Relaxed surfaces of Hf6CO (P-31c)

Miller indices refer to the conventional cell with roughly a = 5.6 Å, c = 10.5 Å. A slab's termination, or an adsorbate's site, needn't be the most stable one. Unless it was free, the lattice is the bulk crystal's, which may come from another functional.

A (0001) slab (2 C, 12 Hf and 2 O atoms), relaxed in RPBE with the first 8 atoms held:
16
Lattice="5.6552 0 0 -2.8276 4.8976 0 0 0 24.2266" pbc="T T F"
O 2.828 1.633 6.621
Hf 3.779 0.061 7.621
Hf 0.991 1.595 7.621
Hf 3.713 3.242 7.621
C 0 0 8.892
Hf -0.884 1.616 10.193
Hf 1.87 3.324 10.193
Hf -0.986 4.855 10.193
O 0 3.265 11.543
Hf 0.897 1.621 12.891
Hf -1.872 3.311 12.891
Hf 0.975 4.863 12.891
C 0 0 14.165
Hf 1.81 0.006 15.464
Hf 4.745 1.565 15.464
Hf 1.927 3.327 15.464

A (0001) slab with H added as an adsorbate (6 C, 1 H, 36 Hf and 6 O atoms), relaxed in RPBE with the first 24 atoms held:
49
Lattice="0 9.7952 0 -8.4829 4.8976 0 0 0 24.2266" pbc="T T F"
O -2.828 1.633 6.621
O -5.655 6.53 6.621
O 0 6.53 6.621
Hf -1.942 3.242 7.621
Hf -4.704 4.959 7.621
Hf -7.492 6.492 7.621
Hf -1.837 6.492 7.621
Hf -4.77 8.14 7.621
Hf -7.532 9.856 7.621
Hf -1.877 9.856 7.621
Hf -4.664 11.39 7.621
Hf -7.597 13.037 7.621
C 0 0 8.892
C -2.828 4.898 8.892
C -5.655 9.795 8.892
Hf -0.884 1.616 10.193
Hf -3.785 3.324 10.193
Hf -6.641 4.855 10.193
Hf -0.986 4.855 10.193
Hf -3.712 6.513 10.193
Hf -6.613 8.222 10.193
Hf -0.957 8.222 10.193
Hf -3.814 9.753 10.193
Hf -6.539 11.411 10.193
O -5.653 3.263 11.545
O 0.001 3.268 11.545
O -2.83 8.162 11.545
Hf -1.873 3.312 12.887
Hf -4.678 4.863 12.887
Hf -7.588 6.521 12.895
Hf -1.932 6.517 12.887
Hf -4.701 8.205 12.891
Hf -7.51 9.765 12.891
Hf -1.853 9.758 12.895
Hf -4.755 11.416 12.89
Hf -7.524 13.106 12.895
C 0 0 14.143
C -2.828 4.897 14.163
C -5.655 9.795 14.163
Hf -0.907 1.55 15.471
Hf -3.735 3.33 15.461
Hf -6.687 4.908 15.471
Hf -1.016 4.895 15.46
Hf -3.731 6.468 15.46
Hf -6.558 8.228 15.457
Hf -0.888 8.234 15.471
Hf -3.846 9.797 15.457
Hf -6.561 11.361 15.457
H 0 0 16.665

A (0001) slab with H added as an adsorbate (6 C, 1 H, 36 Hf and 6 O atoms), relaxed in RPBE with the first 24 atoms held:
49
Lattice="0 9.7952 0 -8.4829 4.8976 0 0 0 24.2266" pbc="T T F"
O -2.828 1.633 6.621
O -5.655 6.53 6.621
O 0 6.53 6.621
Hf -1.942 3.242 7.621
Hf -4.704 4.959 7.621
Hf -7.492 6.492 7.621
Hf -1.837 6.492 7.621
Hf -4.77 8.14 7.621
Hf -7.532 9.856 7.621
Hf -1.877 9.856 7.621
Hf -4.664 11.39 7.621
Hf -7.597 13.037 7.621
C 0 0 8.892
C -2.828 4.898 8.892
C -5.655 9.795 8.892
Hf -0.884 1.616 10.193
Hf -3.785 3.324 10.193
Hf -6.641 4.855 10.193
Hf -0.986 4.855 10.193
Hf -3.712 6.513 10.193
Hf -6.613 8.222 10.193
Hf -0.957 8.222 10.193
Hf -3.814 9.753 10.193
Hf -6.539 11.411 10.193
O -5.65 3.265 11.542
O -0.002 3.263 11.548
O -2.832 8.166 11.543
Hf -1.871 3.311 12.891
Hf -4.674 4.865 12.884
Hf -7.579 6.521 12.895
Hf -1.936 6.517 12.881
Hf -4.697 8.21 12.899
Hf -7.501 9.762 12.896
Hf -1.851 9.759 12.893
Hf -4.758 11.418 12.9
Hf -7.528 13.109 12.871
C -2.832 4.907 14.167
C -5.654 9.803 14.177
C -8.479 14.686 14.168
Hf -0.905 1.549 15.444
Hf -6.644 4.886 15.44
Hf -0.902 8.192 15.44
Hf -3.716 3.322 15.458
Hf -1.016 4.888 15.451
Hf -3.737 6.478 15.472
Hf -6.544 8.245 15.485
Hf -3.86 9.804 15.49
Hf -6.59 11.406 15.461
H -7.559 13.101 16.468

A (0001) slab with H added as an adsorbate (6 C, 1 H, 36 Hf and 6 O atoms), relaxed in RPBE with the first 24 atoms held:
49
Lattice="0 9.7952 0 -8.4829 4.8976 0 0 0 24.2266" pbc="T T F"
O -2.828 1.633 6.621
O -5.655 6.53 6.621
O 0 6.53 6.621
Hf -1.942 3.242 7.621
Hf -4.704 4.959 7.621
Hf -7.492 6.492 7.621
Hf -1.837 6.492 7.621
Hf -4.77 8.14 7.621
Hf -7.532 9.856 7.621
Hf -1.877 9.856 7.621
Hf -4.664 11.39 7.621
Hf -7.597 13.037 7.621
C 0 0 8.892
C -2.828 4.898 8.892
C -5.655 9.795 8.892
Hf -0.884 1.616 10.193
Hf -3.785 3.324 10.193
Hf -6.641 4.855 10.193
Hf -0.986 4.855 10.193
Hf -3.712 6.513 10.193
Hf -6.613 8.222 10.193
Hf -0.957 8.222 10.193
Hf -3.814 9.753 10.193
Hf -6.539 11.411 10.193
O -0.002 3.27 11.543
O -2.822 8.162 11.542
O -5.658 13.056 11.542
Hf -1.869 3.31 12.894
Hf -4.683 4.86 12.892
Hf -7.588 6.523 12.892
Hf -1.933 6.515 12.885
Hf -4.695 8.207 12.892
Hf -7.503 9.762 12.885
Hf -1.854 9.759 12.894
Hf -4.759 11.419 12.894
Hf -7.53 13.109 12.885
C -8.474 4.907 14.172
C -2.84 4.901 14.172
C -5.652 9.783 14.172
Hf -0.989 4.915 15.432
Hf -0.904 8.194 15.432
Hf -6.59 11.379 15.432
Hf -0.946 1.551 15.455
Hf -3.698 3.303 15.454
Hf -6.667 4.903 15.473
Hf -3.741 6.468 15.473
Hf -6.558 8.22 15.474
Hf -3.839 9.84 15.454
H -2.828 1.633 16.44

A (0001) slab with S added as an adsorbate (6 C, 36 Hf, 6 O and 1 S atoms), relaxed in RPBE with the first 24 atoms held:
49
Lattice="0 9.7952 0 -8.4829 4.8976 0 0 0 24.2266" pbc="T T F"
O -2.828 1.633 6.621
O -5.655 6.53 6.621
O 0 6.53 6.621
Hf -1.942 3.242 7.621
Hf -4.704 4.959 7.621
Hf -7.492 6.492 7.621
Hf -1.837 6.492 7.621
Hf -4.77 8.14 7.621
Hf -7.532 9.856 7.621
Hf -1.877 9.856 7.621
Hf -4.664 11.39 7.621
Hf -7.597 13.037 7.621
C 0 0 8.892
C -2.828 4.898 8.892
C -5.655 9.795 8.892
Hf -0.884 1.616 10.193
Hf -3.785 3.324 10.193
Hf -6.641 4.855 10.193
Hf -0.986 4.855 10.193
Hf -3.712 6.513 10.193
Hf -6.613 8.222 10.193
Hf -0.957 8.222 10.193
Hf -3.814 9.753 10.193
Hf -6.539 11.411 10.193
O -5.648 3.264 11.543
O -0.003 3.255 11.547
O -2.834 8.174 11.541
Hf -1.873 3.312 12.882
Hf -4.674 4.872 12.862
Hf -7.579 6.511 12.894
Hf -1.931 6.517 12.863
Hf -4.698 8.218 12.887
Hf -7.507 9.764 12.894
Hf -1.84 9.754 12.898
Hf -4.757 11.424 12.902
Hf -7.525 13.109 12.881
C -2.841 4.921 14.147
C -5.663 9.811 14.172
C -8.465 14.674 14.202
Hf -0.933 1.606 15.405
Hf -3.721 3.34 15.432
Hf -1.027 4.889 15.432
Hf -3.738 6.501 15.443
Hf -6.643 4.952 15.492
Hf -6.537 8.233 15.476
Hf -0.932 8.209 15.489
Hf -3.848 9.795 15.47
Hf -6.566 11.355 15.541
S -7.509 13.077 17.209

A (0001) slab with S added as an adsorbate (6 C, 36 Hf, 6 O and 1 S atoms), relaxed in RPBE with the first 24 atoms held:
49
Lattice="0 9.7952 0 -8.4829 4.8976 0 0 0 24.2266" pbc="T T F"
O -2.828 1.633 6.621
O -5.655 6.53 6.621
O 0 6.53 6.621
Hf -1.942 3.242 7.621
Hf -4.704 4.959 7.621
Hf -7.492 6.492 7.621
Hf -1.837 6.492 7.621
Hf -4.77 8.14 7.621
Hf -7.532 9.856 7.621
Hf -1.877 9.856 7.621
Hf -4.664 11.39 7.621
Hf -7.597 13.037 7.621
C 0 0 8.892
C -2.828 4.898 8.892
C -5.655 9.795 8.892
Hf -0.884 1.616 10.193
Hf -3.785 3.324 10.193
Hf -6.641 4.855 10.193
Hf -0.986 4.855 10.193
Hf -3.712 6.513 10.193
Hf -6.613 8.222 10.193
Hf -0.957 8.222 10.193
Hf -3.814 9.753 10.193
Hf -6.539 11.411 10.193
O -5.655 3.265 11.544
O 0 3.265 11.548
O -2.827 8.163 11.544
Hf -1.872 3.315 12.902
Hf -4.676 4.87 12.876
Hf -7.59 6.518 12.902
Hf -1.932 6.519 12.886
Hf -4.699 8.21 12.885
Hf -7.505 9.758 12.902
Hf -1.853 9.76 12.886
Hf -4.755 11.41 12.877
Hf -7.535 13.107 12.877
C -2.823 4.912 14.168
C -5.646 9.784 14.168
C -0.016 9.793 14.168
Hf -3.783 3.309 15.421
Hf -6.629 4.865 15.421
Hf -6.555 11.416 15.42
Hf -0.916 1.558 15.511
Hf -1.024 4.907 15.514
Hf -3.752 6.461 15.46
Hf -6.546 8.225 15.512
Hf -0.893 8.213 15.458
Hf -3.84 9.813 15.459
S -8.479 8.159 17.188

A (0001) slab with S added as an adsorbate (6 C, 36 Hf, 6 O and 1 S atoms), relaxed in RPBE with the first 24 atoms held:
49
Lattice="0 9.7952 0 -8.4829 4.8976 0 0 0 24.2266" pbc="T T F"
O -2.828 1.633 6.621
O -5.655 6.53 6.621
O 0 6.53 6.621
Hf -1.942 3.242 7.621
Hf -4.704 4.959 7.621
Hf -7.492 6.492 7.621
Hf -1.837 6.492 7.621
Hf -4.77 8.14 7.621
Hf -7.532 9.856 7.621
Hf -1.877 9.856 7.621
Hf -4.664 11.39 7.621
Hf -7.597 13.037 7.621
C 0 0 8.892
C -2.828 4.898 8.892
C -5.655 9.795 8.892
Hf -0.884 1.616 10.193
Hf -3.785 3.324 10.193
Hf -6.641 4.855 10.193
Hf -0.986 4.855 10.193
Hf -3.712 6.513 10.193
Hf -6.613 8.222 10.193
Hf -0.957 8.222 10.193
Hf -3.814 9.753 10.193
Hf -6.539 11.411 10.193
O -8.478 8.158 11.547
O -2.825 8.169 11.547
O -5.662 13.059 11.547
Hf -1.88 3.311 12.87
Hf -4.675 4.87 12.87
Hf -7.594 6.515 12.908
Hf -1.927 6.511 12.87
Hf -4.696 8.205 12.884
Hf -7.512 9.759 12.884
Hf -1.845 9.756 12.908
Hf -4.758 11.421 12.884
Hf -7.527 13.114 12.908
C -2.828 4.897 14.145
C -5.655 9.795 14.149
C 0 0 14.186
Hf -3.735 3.327 15.445
Hf -1.014 4.897 15.445
Hf -3.734 6.468 15.445
Hf -0.93 1.604 15.504
Hf -6.629 4.9 15.503
Hf -6.54 8.236 15.455
Hf -0.924 8.188 15.502
Hf -3.863 9.809 15.455
Hf -6.564 11.341 15.455
S 0.001 0 17.299
